Relaxed surfaces of CoGe (P21/c)

Miller indices refer to the conventional cell with roughly a = 4.5 Å, b = 4.5 Å, c = 5.4 Å, beta = 118.7°. A slab's termination, or an adsorbate's site, needn't be the most stable one. Unless it was free, the lattice is the bulk crystal's, which may come from another functional.

A (001) slab (12 Co and 12 Ge atoms), relaxed in r2SCAN:
24
Lattice="4.4452 0 0 0 4.4843 0 0 0 27.5179" pbc="T T F"
Ge 3.042 4.414 7.204
Co 3.81 2.198 7.394
Ge 1.572 2.223 7.967
Co 0.708 0.01 8.231
Co 2.844 3.461 9.59
Ge 3.715 1.229 9.726
Ge 0.659 3.441 10.448
Co 1.546 1.255 10.656
Co 3.771 0.205 11.988
Ge 2.887 2.492 12.179
Ge 1.506 0.219 12.885
Co 0.62 2.505 13.095
Co 2.842 1.442 14.423
Ge 3.728 3.728 14.632
Ge 0.664 1.455 15.338
Co 1.548 3.741 15.529
Co 3.768 2.692 16.861
Ge 2.881 0.505 17.069
Ge 1.492 2.718 17.791
Co 0.621 0.485 17.927
Co 2.93 3.937 19.286
Ge 3.794 1.724 19.55
Co 1.587 1.748 20.123
Ge 0.818 4.017 20.313

A (011) slab (16 Co and 16 Ge atoms), relaxed in r2SCAN:
32
Lattice="4.4843 0 0 -2.0755 6.6474 0 0 0 26.6524" pbc="T T F"
Ge 0.031 0.521 6.973
Ge 3.391 2.956 7.51
Co 2.208 0.853 7.752
Co 1.114 3.366 8.357
Co -1.077 5.189 8.461
Ge 1.163 5.632 9.023
Co -0.053 1.077 9.305
Ge 2.231 1.826 9.855
Ge -0.088 3.304 10.328
Co 2.188 4.082 10.798
Ge -1.11 6.107 10.759
Co 1.079 6.542 11.507
Co 0.976 1.597 11.824
Co -0.112 4.126 12.519
Ge 3.189 2.025 12.601
Ge 2.161 4.872 13.042
Ge -0.087 6.315 13.609
Ge 0.961 2.515 14.049
Co 4.262 0.414 14.132
Co 3.175 2.943 14.827
Co 0.996 4.645 15.143
Co 1.962 0.458 15.852
Ge -1.299 5.08 15.892
Ge -0.246 1.236 16.323
Ge 1.919 2.714 16.796
Co -0.281 3.462 17.346
Ge 0.912 5.555 17.628
Co -1.333 5.998 18.19
Co 3.036 1.174 18.294
Co 1.942 3.687 18.899
Ge 0.76 1.584 19.141
Ge -0.365 4.018 19.678

A (012) slab (20 Co and 20 Ge atoms), relaxed in r2SCAN:
40
Lattice="4.4843 0 0 -2.0755 10.172 0 0 0 23.5783" pbc="T T F"
Ge 3.444 0.104 7.1
Co 2.354 5.219 7.44
Ge 0.128 6.058 7.374
Ge 2.417 7.824 7.361
Ge 1.219 3.162 7.636
Co 3.467 2.406 7.656
Co 1.167 0.813 7.825
Co 0.092 8.495 8.009
Ge 3.484 4.15 9.258
Co 2.392 9.157 9.417
Co -1.081 6.548 9.509
Ge -0.038 1.452 9.724
Co 1.183 4.895 9.808
Ge 0.2 10.057 9.752
Ge 1.137 7.247 9.93
Co 2.213 2.285 10.028
Ge -1.08 8.161 11.356
Co -0.077 2.992 11.568
Co 0.967 0.374 11.692
Ge 2.193 3.834 11.809
Ge -0.118 5.42 11.768
Co 1.109 8.879 11.885
Co 2.152 6.262 12.009
Ge 3.155 1.093 12.221
Co -0.138 6.969 13.549
Ge 0.938 2.006 13.647
Co 0.893 4.359 13.769
Ge -0.2 9.369 13.825
Ge 2.114 7.801 13.852
Co 3.157 2.706 14.067
Co 4.167 0.097 14.159
Ge 3.076 5.104 14.319
Co 1.984 0.759 15.568
Co 0.909 8.441 15.752
Ge 0.857 6.091 15.94
Co -1.392 6.848 15.921
Co -0.278 4.035 16.138
Ge 4.143 1.43 16.216
Ge 1.948 3.196 16.204
Ge -1.369 9.149 16.477
